Relaxed structures: Sc3Bi on amorphous Al2O3

The learned potential PET-MAD made the oxide and the electrode by melting and quenching. DFT then relaxed the atoms toward forces of 0.1 eV/Å.

A periodic stack of oxide and electrode (Al58Bi11O87Sc33), relaxed in r2SCAN:
189
Lattice="10.5 0 0 0 10.5 0 0 0 26.5295" pbc="T T T"
Al 2.257 5.951 0.093
Al 1.4 2.725 0.384
O 0.615 6.476 0.368
O 8.748 2.093 0.47
Al 4.571 1.029 0.641
O 3.151 2.132 0.604
O 8.863 5.512 0.629
O 8.63 8.066 0.608
Al 8.184 9.842 0.639
O 6.19 6.412 0.695
O 0.813 1.031 1.199
O 0.11 3.717 1.163
Al 4.857 5.47 1.409
O 2.457 9.011 1.467
Al 7.254 7.473 1.574
O 3.232 6.034 1.666
O 6.654 9.075 1.679
Al 10.288 5.353 1.794
O 8.334 0.265 2.212
O 5.471 1.072 2.181
Al 8.783 1.992 2.256
O 7.484 3.103 2.765
O 5.532 4.739 2.821
Al 0.684 0.719 2.896
O 0.9 6.024 3.01
Al 6.635 10.266 2.975
Al 2.09 9.168 3.093
O 7.225 6.739 3.168
Al 7.431 4.854 3.341
O 9.201 5.108 3.321
Al 2.586 6.196 3.312
O 0.305 9.513 3.347
Al 5.992 2.291 3.413
O 10.172 2.015 3.504
O 2.296 0.424 3.643
O 2.657 7.824 4.072
O 6.865 1.015 4.306
O 5.854 9.122 4.255
O 3.091 4.914 4.382
Al 4.914 4.695 4.547
Al 10.356 5.844 4.461
O 4.85 2.916 4.582
Al 6.413 7.445 4.553
O 6.865 4.63 5.006
Al 10.38 9.103 5.042
O 5.089 6.418 5.093
Al 10.445 2.743 5.179
O 0.577 4.439 5.329
O 10.421 7.378 5.258
Al 2.316 0.601 5.433
O 9.04 10.061 5.675
O 4.055 0.748 5.758
O 8.799 2.608 5.766
O 1.497 9.531 5.831
Al 5.159 9.858 5.783
Al 7.609 1.19 5.94
Al 2.438 8.043 5.886
O 1.175 1.783 6.024
O 7.385 7.567 5.995
Al 2.288 4.697 6.088
Al 4.702 2.414 6.369
Al 7.63 3.837 6.39
O 4.121 8.554 6.403
O 2.767 6.42 6.503
O 6.466 2.496 6.65
Al 4.521 6.826 6.723
Al 7.955 9.107 6.663
O 6.641 10.269 6.652
O 3.832 3.967 6.793
O 8.351 5.132 7.372
Al 7.577 6.717 7.673
O 5.764 6.596 7.925
O 8.425 8.284 8.103
Sc 1.046 1.73 8.46
Sc 3.123 4.183 8.943
Sc 9.934 4.739 8.876
Bi 3.883 1.106 8.985
Bi 8.625 1.872 9.125
Bi 1.398 7.166 9.196
Sc 9.523 9.214 9.595
Sc 5.404 6.648 9.963
Bi 8.152 6.5 10.706
Sc 2.007 9.544 10.849
Sc 6.42 1.162 11.121
Bi 0.944 3.898 11.498
Bi 5.103 4.161 11.517
Sc 10.059 1.111 11.597
Sc 3.095 1.943 11.641
Sc 2.974 6.5 11.758
Bi 4.955 8.939 11.818
Sc 0.134 6.834 12.118
Sc 8.295 3.966 12.236
Sc 8.046 9.059 12.227
Sc 5.387 6.507 13.831
Sc 0.247 9.476 13.77
Sc 5.439 2.325 13.933
Sc 3.417 10.315 13.992
Sc 2.94 4.371 14.073
Sc 8.438 1.509 14.326
Sc 1.111 1.902 14.269
Sc 8.632 7.181 14.439
Sc 10.315 4.677 14.636
Sc 6.525 9.515 14.651
Sc 2.115 7.197 14.862
Bi 7.244 4.427 15.062
Bi 3.496 2.2 16.297
Bi 4.347 8.526 16.399
Sc 8.94 9.863 16.417
Sc 1.688 10.061 16.596
Sc 4.702 5.054 16.713
Sc 6.975 7.207 16.907
Bi 10.178 1.97 17.041
Sc 5.909 0.663 17.126
Sc 1.615 4.526 17.143
Sc 10.308 7.158 17.087
Sc 8.794 4.411 17.621
O 3.282 5.252 18.39
Sc 2.796 7.303 18.573
O 6.243 0.754 19.011
Al 6.56 5.358 19.065
O 9.651 7.242 19.099
Al 0.515 6.133 19.48
O 8.091 4.65 19.62
O 6.848 7.114 19.714
Al 3.902 5.06 20.003
O 5.432 4.19 20.134
Al 8.476 7.732 20.276
Al 6.821 0.017 20.44
O 1.734 7.096 20.403
O 0.14 4.771 20.618
O 4.209 6.78 20.602
O 8.049 9.341 20.695
Al 5.667 7.746 20.893
Al 8.957 4.831 21.115
O 5.324 9.509 21.134
Al 5.628 2.75 21.166
O 2.799 4.722 21.306
O 6.955 1.54 21.458
O 4.16 1.784 21.59
O 9.037 6.645 21.679
Al 2.732 6.652 21.88
Al 1.199 4.519 21.973
Al 4.292 0.029 22.165
O 8.826 3.589 22.275
O 6.363 6.936 22.308
O 2.548 0.303 22.737
Al 8.114 2.099 22.722
Al 2.786 2.099 22.788
O 1.24 2.95 22.777
O 5.74 3.612 22.752
O 1.109 6.088 22.856
Al 5.667 5.369 22.985
Al 10.138 7.094 23.041
O 2.937 8.202 23.01
O 4.019 5.94 23.254
O 0.051 8.898 23.259
O 9.511 1.129 23.396
Al 1.751 9.427 23.522
O 5.181 0.384 23.664
Al 7.144 7.498 23.882
O 7.605 9.247 23.94
Al 5.42 2.168 24.007
Al 9.214 9.949 24.048
Al 0.019 2.542 24.055
O 7.188 2.021 24.198
O 3.691 2.723 24.165
Al 3.987 7.369 24.227
O 6.637 5.804 24.406
O 9.05 7.022 24.475
O 5.508 8.156 24.59
O 9.841 3.855 24.892
Al 5.932 9.852 24.944
O 1.811 9.665 25.313
O 0.979 1.803 25.359
O 3.129 7.281 25.765
O 9.586 10.074 25.82
O 5.346 2.119 25.924
Al 3.752 3.293 25.871
Al 7.223 1.999 25.987
Al 6.436 5.174 25.972
O 7.011 0.188 26.123
Al 0.656 0.257 26.155
O 7.335 3.774 26.181
O 2.236 4.243 26.155
Al 9.534 6.872 26.185
O 4.458 10.012 26.243
Al 9.124 3.816 26.449
O 4.768 4.657 26.362
Al 3.05 8.971 26.426

A periodic stack of oxide and electrode (Al58Bi11O87Sc33), relaxed in r2SCAN:
189
Lattice="10.5 0 0 0 10.5 0 0 0 26.0991" pbc="T T T"
O 9.521 0.684 0.197
O 9.396 3.538 0.171
O 6.839 2.574 0.429
O 6.663 7.675 0.443
O 1.957 0.1 0.508
Al 7.913 1.199 0.878
Al 0.238 9.966 0.867
Al 2.116 7.621 0.964
Al 6.577 4.42 1.142
O 1.122 2.735 1.18
O 4.817 3.726 1.23
O 3.838 8.165 1.179
Al 1.635 4.547 1.454
O 0.611 8.255 1.659
Al 1.857 1.289 1.863
Al 9.437 3.834 1.931
O 10.492 5.255 1.927
O 2.373 6.183 1.876
Al 7.013 7.354 2.194
O 6.149 5.821 2.286
O 7.775 4.131 2.427
O 0.481 0.384 2.516
O 8.143 0.892 2.556
Al 10.418 6.884 2.695
Al 4.056 3.338 2.768
O 3.401 1.621 2.851
O 2.521 4.084 2.91
O 8.663 7.345 2.937
Al 4.24 8.139 2.94
O 5.975 8.55 3.056
Al 9.629 1.122 3.395
O 9.855 2.909 3.406
Al 2.551 5.702 3.723
Al 6.673 4.746 3.823
O 3.492 9.444 3.888
O 3.999 6.745 4.044
O 4.987 4 4.117
O 1.1 6.702 4.058
Al 3.986 0.633 4.199
O 5.773 0.639 4.569
Al 6.246 9.415 4.622
Al 9.222 3.818 4.835
O 9.29 5.524 4.794
O 6.766 6.31 4.805
Al 8.441 7.085 4.835
O 7.451 3.44 4.934
O 9.71 0.578 5.082
O 7.778 8.879 5.157
O 2.496 4.743 5.307
Al 5.177 6.763 5.462
Al 6.536 2.048 5.6
O 9.915 7.954 5.625
O 5.082 8.535 5.73
O 3.287 0.469 5.843
Al 0.851 6.983 5.804
Al 3.363 9.149 5.803
Al 4.066 4.069 5.911
Al 9.243 9.546 5.878
O 10.354 3.114 6.03
O 4.943 2.525 6.25
O 2.248 7.941 6.366
Al 1.305 4.104 6.543
O 4.813 5.509 6.637
O 7.719 1.412 6.714
Al 9.562 1.537 6.709
O 0.793 5.735 7.109
Al 3.684 1.622 7.225
O 2.729 3.208 7.226
O 9.571 10.279 7.457
Sc 2.391 7.26 8.497
Sc 7.749 0.539 8.727
Sc 5.302 5.628 8.721
Bi 7.745 7.493 8.742
Sc 10.197 5.817 9.026
Sc 10.382 9.188 9.097
Bi 10.057 2.793 9.223
Bi 2.793 10.467 9.171
Bi 5.794 2.904 9.584
Sc 2.736 3.414 9.572
Sc 5.165 8.46 9.867
Sc 0.155 0.772 11.283
Sc 3.193 6.059 11.283
Sc 7.999 9.451 11.35
Sc 5.239 0.549 11.385
Sc 8.011 2.281 11.473
Sc 7.654 5.969 11.553
Sc 2.578 9.131 11.75
Sc 0.429 4.221 11.851
Sc 0.22 7.278 11.866
Sc 5.125 3.899 12.398
Sc 2.537 1.981 12.681
Sc 5.373 7.97 13.018
Bi 7.809 3.93 13.932
Bi 8.273 7.931 13.858
Sc 7.047 0.572 14.072
Sc 10.215 2.363 14.105
Sc 0.29 9.625 14.12
Sc 2.59 7.313 14.314
Sc 3.534 10.229 14.431
Sc 2.305 4.287 14.525
Sc 10.155 5.967 15.056
Bi 4.644 2.467 15.154
Sc 5.661 5.479 15.502
Sc 1.835 1.482 16.057
Bi 5.003 8.415 16.171
Bi 9.394 0.589 16.433
Sc 7.853 8.458 16.864
Sc 7.072 2.678 17.026
Bi 2.054 5.982 17.062
Sc 1.972 9.012 17.186
Sc 0.061 3.688 17.36
Bi 8.11 5.512 17.471
Sc 3.905 3.679 17.832
Al 3.293 0.635 18.71
O 7.351 1.73 18.904
O 4.715 1.972 18.901
O 7.715 8.6 18.967
O 1.986 9.782 19.127
O 10.268 2.975 19.294
Al 8.892 1.955 19.742
Al 7.252 6.986 19.673
O 4.723 10.141 19.734
O 9.681 0.36 19.937
Al 6.043 0.932 19.878
O 2.498 1.833 20.007
O 4.21 4.36 20.036
O 5.433 7.181 20.128
Al 0.687 9.994 20.243
Al 1.182 2.957 20.341
Al 8.566 9.43 20.261
Al 4.075 2.602 20.521
O 10.225 8.48 20.495
O 7.093 5.322 20.705
Al 5.353 5.494 20.735
Al 4.601 8.677 20.698
O 7.385 0.059 21.042
O 1.657 4.547 20.979
O 5.551 1.927 21.322
O 8.3 2.628 21.365
O 8.038 7.778 21.405
Al 9.769 7.189 21.628
Al 8.149 4.38 21.767
O 9.671 5.41 21.825
O 3.126 8.575 21.803
O 0.465 2.63 21.949
Al 3.155 4.653 21.97
O 0.967 10.387 21.998
O 3.516 2.964 22.207
O 5.509 8.956 22.23
Al 7.677 1.231 22.388
O 4.761 5.373 22.39
Al 0.577 4.4 22.529
Al 1.609 8.9 22.687
Al 6.946 8.155 22.795
Al 0.326 1.256 23.003
Al 4.857 2.087 23.025
O 0.33 7.692 22.996
O 2.083 5.248 23.268
Al 4.062 9.339 23.26
O 9.131 0.72 23.415
O 7.542 4.331 23.417
O 3.91 0.619 23.476
O 6.396 1.17 23.63
O 6.536 6.753 23.764
Al 5.819 5.096 23.98
O 10.267 3.937 24.069
O 7.984 8.693 24.121
O 2.42 9.35 24.168
O 5.056 3.436 24.36
O 1.287 1.632 24.494
Al 0.069 7.481 24.771
O 5.005 9.043 24.793
Al 8.711 4.521 24.863
Al 2.647 5.659 24.871
Al 8.797 10.135 24.923
Al 5.742 0.16 24.989
Al 2.695 0.503 24.97
O 9.233 6.348 25.021
O 4.333 6.171 25.137
Al 7.612 7.079 25.142
O 1.654 7.045 25.448
O 10.195 9.055 25.426
Al 0.589 3.075 25.499
O 7.074 5.172 25.689
O 4.407 1.095 25.831
O 1.914 4.382 25.797
Al 4.945 7.671 25.918
O 7.22 10.475 25.879
Al 5.166 2.667 25.954

A periodic stack of oxide and electrode (Al58Bi11O87Sc33), relaxed in r2SCAN:
189
Lattice="10.5 0 0 0 10.5 0 0 0 27.1428" pbc="T T T"
O 6.174 0.059 0.257
O 8.377 1.764 0.287
O 0.284 10.308 0.256
O 5.87 7.45 0.419
Al 6.791 8.913 0.627
Al 6.694 5.951 0.749
Al 9.584 7.312 0.778
Al 9.921 1.202 0.861
Al 1.558 9.306 1.06
Al 3.71 6.159 1.269
Al 2.516 1.613 1.354
O 5.239 5.09 1.4
O 0.602 7.904 1.626
Al 7.278 0.914 1.661
O 8.182 6.557 1.732
O 0.768 1.969 1.875
O 3.462 2.89 2.024
O 2.436 10.483 2.147
O 6.334 2.289 2.188
O 2.377 5.293 2.209
Al 5.144 3.5 2.322
O 7.113 9.584 2.262
O 9.052 0.768 2.38
O 3.359 7.567 2.357
Al 1.482 6.758 2.815
O 10.377 5.934 3.189
Al 2.736 3.883 3.336
Al 10.318 1.298 3.403
Al 8.66 6.374 3.397
O 4.433 4.311 3.815
Al 2.454 0.295 3.931
Al 7.073 9.183 3.982
Al 10.243 4.377 4.076
Al 3.769 7.943 4.087
O 8.464 4.833 4.273
O 0.712 0.139 4.439
O 2.816 1.967 4.379
O 10.006 2.636 4.447
O 1.837 7.543 4.364
O 8.242 7.749 4.386
O 5.626 8.197 4.354
O 1.484 4.391 4.521
O 3.526 9.68 4.709
O 7.417 0.14 4.868
Al 4.608 4.998 5.42
O 5.527 2.418 5.503
O 4.021 6.689 5.452
Al 3.863 2.255 5.808
Al 6.86 1.412 5.93
Al 7.711 4.647 5.904
O 6.189 5.54 5.96
Al 5.602 7.481 6.04
Al 1.274 7.599 6.032
Al 9.735 2.429 6.228
Al 8.599 7.55 6.17
O 10.123 8.407 6.191
Al 0.338 10.05 6.158
O 8.025 2.892 6.27
O 3.429 3.959 6.314
Al 1.751 4.523 6.3
Al 3.515 9.809 6.542
O 1.862 9.2 6.599
O 8.801 5.851 6.686
O 0.266 3.7 6.802
O 7.117 8.119 6.845
O 1.269 6.1 6.907
O 10.178 0.927 7.004
O 3.562 1.003 7.023
O 4.82 8.807 7.082
O 6.652 0.593 7.493
Al 6.35 9.347 8.027
Sc 10.116 5.192 8.169
Sc 3.796 1.349 9.169
Sc 10.396 1.444 9.281
Sc 7.141 1.197 9.384
Bi 1.824 9.738 9.677
Bi 1.982 3.669 9.781
Bi 4.834 6.495 10.356
Bi 8.95 6.824 10.364
Sc 6.896 4.34 10.625
Sc 1.525 6.796 10.553
Sc 6.827 9.189 11.039
Sc 9.997 4.039 11.365
Sc 10.078 9.585 11.666
Sc 3.711 8.844 11.768
Sc 5.157 1.249 12.019
Sc 1.856 1.38 12.029
Sc 8.25 1.555 12.329
Sc 3.455 4.613 12.366
Sc 6.731 6.733 13.016
Sc 10.132 6.722 13.113
Bi 6.129 3.682 13.447
Bi 1.036 3.766 13.93
Sc 1.497 9.068 14.163
Bi 3.889 7.051 14.328
Sc 8.45 9.345 14.294
Sc 5.3 9.63 14.367
Sc 10.305 1.206 14.681
Sc 3.584 2.036 14.71
Sc 8.602 4.621 14.947
Sc 6.986 1.629 15.441
Sc 4.877 4.697 16.037
Sc 1.915 5.554 16.037
Bi 10.155 7.397 16.061
Sc 7.085 7.115 16.151
Bi 2.292 10.471 16.654
Sc 4.075 7.831 17.212
Sc 1.525 2.716 17.307
Bi 8.963 2.792 17.3
Sc 9.701 10.229 17.343
Bi 6.552 9.762 17.363
Sc 4.519 1.766 17.886
Sc 9.998 5.405 18.212
Sc 6.569 4.633 18.43
Sc 3.396 4.627 18.912
O 9.581 0.465 19.497
O 10.034 8.67 19.782
Al 8.366 9.553 19.765
Al 8.455 1.826 20.048
O 2.229 9.33 19.953
O 4.774 1.184 20.131
O 9.444 5.821 20.121
O 6.753 5.667 20.236
O 7.165 3.126 20.265
O 3.037 6.26 20.321
Al 0.647 10.071 20.332
Al 2.882 1.812 20.408
O 7.328 0.342 20.52
O 5.01 8.503 20.457
Al 5.415 2.912 20.598
Al 3.157 8.077 20.664
O 1.125 1.375 20.779
Al 8.241 4.586 20.815
Al 6.298 7.255 20.848
O 7.826 8.15 20.839
Al 5.631 10.266 20.838
O 9.463 3.116 20.897
O 2.401 3.551 20.906
Al 9.487 7.428 20.863
Al 0.644 3.075 21.492
Al 2.464 5.179 21.632
O 0.771 4.87 22.035
O 0.499 9.822 22.108
O 3.083 1.131 22.178
O 5.28 2.743 22.412
O 2.828 7.874 22.389
O 8.346 5.281 22.507
O 10.277 7.359 22.476
O 5.882 7.008 22.596
O 5.384 10.272 22.578
Al 1.443 0.72 22.724
O 3.631 5.287 22.995
Al 10.054 5.693 22.953
O 0.629 2.361 23.189
Al 4.14 7.009 23.207
Al 4.46 1.281 23.268
Al 0.962 8.553 23.397
Al 4.724 3.957 23.623
Al 7.06 6.001 23.581
O 1.841 10.099 24.122
Al 5.576 9.444 24.164
O 5.991 4.89 24.29
O 3.715 2.688 24.37
O 10.468 5.103 24.531
O 4.421 8.056 24.636
O 1.732 7.194 24.694
O 7.157 9.123 24.662
Al 0.221 3.124 24.803
O 8.274 6.624 24.781
O 4.828 0.388 24.858
O 10.207 9.03 24.874
Al 8.584 8.406 25.232
O 9.055 3.411 25.434
Al 0.933 10.206 25.65
O 0.958 1.607 25.661
Al 2.579 2.475 25.675
Al 9.035 5.253 25.745
Al 3.024 7.863 25.735
O 1.674 3.985 25.777
Al 1.327 5.77 25.781
O 6.024 2.594 26.187
Al 5.17 1.137 26.411
Al 7.628 3.057 26.47
O 2.315 9.195 26.62
O 10.269 6.124 26.79
O 2.908 6.412 26.804
O 3.396 1.541 26.947
O 7.662 4.845 26.902
O 8.466 8.425 27.055

A periodic stack of oxide and electrode (Al58Bi11O87Sc33), relaxed in r2SCAN:
189
Lattice="10.5 0 0 0 10.5 0 0 0 25.7659" pbc="T T T"
O 8.194 0.575 0.24
Al 4.884 5.697 0.447
Al 7.614 7.246 0.376
O 4.662 0.057 0.563
O 3.092 5.542 0.611
O 3.486 8.5 0.737
O 4.902 2.571 0.781
Al 2.749 10.189 1.034
Al 6.476 3.28 1.14
Al 1.955 7.626 1.071
Al 0.635 2.148 1.239
O 0.458 6.443 1.203
O 7.042 8.718 1.31
O 1.144 3.827 1.393
Al 5.191 8.737 1.417
O 6.055 4.894 1.63
O 2.193 1.353 1.654
Al 8.218 0.864 1.967
Al 5.21 1.092 1.983
O 1.431 9.277 1.955
O 6.837 1.918 2.194
O 8.018 6.645 2.185
O 9.785 1.722 2.267
O 5.099 7.172 2.35
Al 1.729 5.252 2.465
Al 9.77 6.408 2.607
O 2.42 6.9 2.713
O 5.215 9.935 2.781
Al 8.006 8.546 2.89
Al 2.773 2.406 2.978
Al 6.391 5.988 3.106
O 2.936 4.138 3.188
O 9.749 8.057 3.222
O 8.072 10.252 3.241
O 4.347 1.802 3.397
Al 0.647 9.069 3.559
O 0.311 5.421 3.679
Al 3.814 7.01 3.822
Al 10.267 1.541 3.949
O 1.431 2.083 4.068
O 4.967 5.633 4.194
O 6.902 8.048 4.238
Al 5.732 9.392 4.362
O 7.483 5.484 4.532
O 10.397 10.388 4.471
Al 3.725 4.574 4.759
O 4.247 8.498 4.832
O 9.055 2.141 5.03
O 1.608 8.584 4.969
O 2.675 5.915 5.139
Al 4.756 1.729 5.198
O 6.007 0.362 5.271
O 6.323 2.788 5.378
Al 1.005 5.385 5.393
Al 7.456 1.419 5.576
O 3.585 3.083 5.645
O 3.243 0.675 5.692
Al 7.291 6.934 5.711
Al 3.032 9.433 5.727
Al 2.01 2.151 5.81
O 0.922 3.748 6.037
Al 6.983 4.383 5.97
Al 9.955 0.044 6.228
O 0.571 1.366 6.576
Al 9.949 2.885 6.621
Al 1.026 8.056 6.622
O 8.543 3.926 6.782
O 0.531 6.396 6.759
O 8.353 0.546 6.862
O 10.09 8.98 6.922
O 2.466 8.857 7.294
Sc 8.511 8.116 7.997
Sc 5.807 6.253 8.181
Sc 8.075 4.388 8.746
Sc 0.501 5.713 8.82
Bi 5.601 2.674 8.853
Sc 7.949 0.867 8.959
Sc 2.831 8.738 9.293
Bi 5.994 9.063 9.335
Bi 10.454 2.58 9.536
Bi 3.309 5.938 9.699
Bi 10.363 8.255 10.428
Sc 7.802 6.604 10.724
Sc 5.603 4.446 11.211
Sc 5.234 1.026 11.327
Sc 2.402 3.561 11.283
Sc 10.002 4.806 11.515
Sc 7.781 9.701 11.849
Sc 7.993 2.401 11.877
Sc 5.054 7.673 11.919
Bi 2.817 9.896 11.963
Sc 0.154 0.734 12.063
Sc 1.947 6.716 12.347
Sc 9.721 7.59 13.49
Sc 7.687 5.102 13.574
Sc 4.249 5.232 13.848
Sc 2.735 1.798 13.951
Sc 0.504 3.872 14.087
Sc 5.001 10.079 14.062
Sc 5.72 2.602 14.268
Sc 8.511 0.364 14.473
Sc 7.037 7.875 14.601
Sc 1.665 9.366 14.712
Bi 1.713 6.344 15.461
Bi 8.579 3.018 15.754
Sc 4.214 7.812 15.945
Sc 3.281 3.74 16.309
Sc 9.33 5.916 16.343
Bi 9.683 8.949 16.355
Sc 0.472 1.394 16.478
Bi 5.982 5.408 16.46
Bi 6.303 10.131 16.726
Sc 3.549 0.635 16.767
Sc 6.293 2.551 17.827
Sc 7.192 7.722 18.147
O 9.076 6.359 18.405
O 0.069 1.08 18.597
O 2.853 0.514 18.686
Al 1.288 10.377 19.126
Al 3.824 1.985 19.238
Al 9.911 7.88 19.15
O 7.825 2.696 19.34
O 1.033 8.603 19.372
Al 9.501 2.177 19.482
O 10.376 3.754 19.546
O 8.478 8.812 19.512
O 5.346 3.303 19.662
Al 9.52 5.337 19.767
O 1.063 6.066 19.758
O 2.84 3.452 19.907
O 6.115 7.801 19.896
Al 1.419 4.381 20.164
Al 2.224 7.459 20.277
O 3.501 6.086 20.427
Al 6.912 3.774 20.544
Al 4.244 4.454 20.548
O 3.641 8.551 20.559
Al 7.269 8.835 20.78
O 1.605 0.149 20.895
O 8.29 4.845 20.944
O 9.585 6.878 20.854
O 4.162 1.162 20.957
Al 4.879 7.126 20.973
O 5.795 5.292 21.102
O 9.455 1.377 21.155
Al 3.319 10.124 21.279
O 6.869 10.391 21.316
Al 7.82 1.153 21.915
O 6.727 2.567 21.914
O 0.917 4.732 21.867
Al 0.426 0.808 21.978
Al 0.408 6.453 21.968
Al 8.258 6.257 22.137
O 1.577 7.709 22.094
Al 5.002 2.137 22.151
O 7.372 7.788 22.23
O 4.307 3.779 22.291
O 4.973 6.94 22.838
O 1.06 2.21 22.882
Al 5.387 5.151 22.983
O 3.343 9.657 23.018
Al 0.392 3.809 23.253
O 9.738 6.323 23.278
O 7.166 5.378 23.376
O 0.633 10.283 23.394
O 8.207 0.786 23.61
Al 1.74 8.86 23.552
O 4.743 1.537 23.817
O 9.251 3.417 23.758
Al 6.322 7.79 23.77
O 5.885 9.514 24.216
Al 1.433 1.266 24.369
Al 4.309 10.368 24.445
Al 8.193 4.604 24.565
O 0.876 4.917 24.582
O 4.957 4.533 24.716
O 8.016 8.282 24.712
Al 7.574 9.983 24.734
Al 8.801 1.941 24.862
Al 4.325 2.865 24.918
O 2.563 2.817 24.956
Al 10.451 6.441 25.023
O 1.231 7.789 24.965
O 2.494 0.061 25.09
O 0.057 1.766 25.41
O 5.944 6.932 25.455
O 7.673 3.238 25.611
O 8.782 5.905 25.603
Al 2.045 4.324 25.692

A periodic stack of oxide and electrode (Al58Bi11O87Sc33), relaxed in r2SCAN:
189
Lattice="10.5 0 0 0 10.5 0 0 0 25.8702" pbc="T T T"
O 7.707 8.48 0.094
Al 10.098 3.406 0.444
O 2.145 6.043 0.501
O 7.115 5.685 0.638
Al 0.495 6.468 0.686
O 1.397 3.343 1.073
O 4.309 4.685 1.132
O 9.268 2.014 1.338
O 6.563 3.105 1.322
O 10.055 5.055 1.325
O 2.827 9.681 1.387
O 6.83 0.32 1.477
Al 5.03 0.023 1.561
Al 10.187 0.468 1.572
O 3.986 1.762 1.689
Al 7.449 9.112 1.75
Al 7.594 1.807 1.911
Al 3.043 5.657 1.929
Al 4.921 3.22 2.005
O 0.546 7.759 1.965
O 5.671 8.765 1.972
O 1.137 1.155 2.233
O 9.175 9.692 2.33
Al 7.23 5.987 2.357
Al 2.076 8.497 2.446
O 8.03 7.541 2.602
O 3.312 7.277 2.716
Al 1.599 2.944 2.815
Al 2.748 0.599 2.867
Al 9.739 4.814 3.052
Al 9.66 7.989 3.145
O 8.011 4.583 3.162
O 4.422 0.039 3.332
O 2.428 4.674 3.328
O 5.75 6.298 3.262
Al 4.917 7.874 3.264
O 7.515 1.819 3.64
O 0.086 3.418 3.682
O 5.41 3.604 3.668
O 1.838 9.652 3.758
O 10.018 6.269 3.875
O 2.546 2.016 4.021
Al 7.268 3.453 4.403
Al 5.271 5.128 4.512
O 9.876 0.712 4.836
O 10.133 8.442 4.828
O 5.008 8.618 4.915
Al 0.605 9.88 5.032
Al 4.956 10.454 4.991
Al 10.23 2.466 5.124
Al 2.517 5.132 5.134
Al 8.08 0.996 5.215
O 3.992 6.142 5.18
O 6.651 4.753 5.499
O 8.55 2.774 5.588
Al 10.207 6.777 5.576
O 6.463 0.516 5.687
Al 2.773 2.189 5.786
O 1.283 6.045 5.985
O 3.988 0.932 6.136
O 3.342 3.852 6.065
Al 4.512 7.528 6.226
O 1.036 2.368 6.252
O 1.372 10.162 6.547
O 8.88 6.23 6.567
Al 7.248 5.519 7.017
O 5.717 6.659 7.148
O 3.158 8.14 7.086
Sc 0.139 0.938 7.613
Sc 5.62 1.005 7.689
Sc 4.465 4.72 7.881
Bi 8.286 9.542 7.928
Al 2.546 9.681 7.915
Sc 1.904 6.743 7.974
Sc 9.299 6.533 8.61
Sc 6.326 7.195 9.152
Bi 10.089 3.537 9.334
Sc 7.129 4.013 9.458
Sc 0.492 9.108 9.808
Sc 1.932 1.482 9.874
Bi 4.471 2.733 10.048
Sc 8.396 0.852 10.295
Sc 3.535 8.014 10.449
Sc 1.842 4.747 10.849
Sc 5.359 0.015 10.941
Sc 4.893 5.284 11.287
Bi 8.967 8.57 11.746
Sc 8.956 5.413 11.879
Bi 2.226 10.233 12.094
Sc 10.368 2.275 12.179
Sc 6.755 2.752 12.397
Sc 6.29 7.642 12.351
Sc 1.253 7.303 12.471
Sc 3.056 2.639 13.012
Sc 7.412 0.04 13.486
Sc 0.661 4.706 14.005
Sc 4.426 9.8 13.966
Sc 3.798 5.696 14.139
Sc 7.157 5.135 14.602
Sc 9.237 7.586 14.587
Sc 1.178 10.432 14.859
Sc 8.698 2.437 15.037
Sc 5.479 2.536 15.229
Bi 6.312 7.997 15.259
Bi 1.643 7.433 15.38
Bi 9.245 10.262 16.176
Bi 3.444 0.778 16.528
Sc 2.325 3.593 16.623
Bi 9.614 4.993 16.575
Bi 4.964 5.052 16.903
Sc 3.906 8.293 16.905
Sc 6.492 10.467 16.928
Sc 7.267 3.406 17.858
O 2.351 4.14 18.677
O 3.899 7.732 18.847
Al 3.046 5.831 18.984
Al 5.456 8.867 19.067
O 7.095 9.934 19.114
Al 9.22 5.056 19.24
O 8.178 2.265 19.324
O 7.448 4.827 19.434
O 6.597 7.471 19.496
O 9.708 8.394 19.519
O 10.371 3.795 19.818
O 1.861 6.901 19.845
Al 8.046 8.525 19.776
Al 7.315 0.932 20.04
O 0.686 1.525 19.996
Al 1.676 3.131 19.984
Al 6.084 5.829 19.951
O 4.274 5.587 20.326
Al 3.19 8.207 20.445
Al 9.608 2.172 20.468
Al 0.287 7.444 20.451
O 9.778 5.983 20.651
O 4.729 9.285 20.679
O 1.952 9.428 20.836
O 5.825 1.194 20.894
O 2.881 1.913 20.862
Al 1.637 0.612 21.125
O 8.749 0.633 21.098
O 1.913 4.398 21.399
Al 4.457 2.009 21.578
Al 0.135 4.667 21.571
O 7.803 8.607 21.553
O 6.423 5.858 21.776
Al 3.503 5.021 21.891
O 10.101 2.988 22.045
O 4.775 3.668 22.085
O 3.108 7.647 22.129
Al 5.426 10.044 22.183
O 0.425 7.641 22.278
Al 6.845 7.444 22.467
Al 8.554 10.05 22.503
Al 1.743 8.808 22.64
Al 6.294 4.366 22.748
O 1.052 0.105 22.793
O 7.649 3.249 22.829
O 6.924 0.097 23.013
O 4.394 0.891 22.998
O 5.467 8.387 23.055
O 10.013 5.222 23.207
Al 9.685 7 23.489
Al 7.448 1.645 23.637
Al 9.414 3.523 23.58
O 3.598 5.66 23.557
O 9.307 8.941 23.623
Al 3.991 7.5 23.713
O 9.112 1.121 23.766
O 7.786 6.835 23.838
Al 0.315 0.849 24.298
O 2.682 8.732 24.29
O 5.946 4.669 24.458
Al 4.693 1.599 24.648
O 0.416 2.763 24.724
O 6.34 2.167 24.854
O 3.67 3.118 24.908
O 2.019 0.908 25.12
Al 4.304 5.08 25.12
O 8.686 3.73 25.232
O 4.968 6.926 25.204
O 10.182 7.271 25.245
Al 6.773 7.008 25.344
Al 9.325 8.856 25.337
Al 2.102 2.621 25.505
Al 2.944 9.967 25.514
O 4.591 0.1 25.628
Al 6.995 3.937 25.679
O 10.285 10.278 25.788
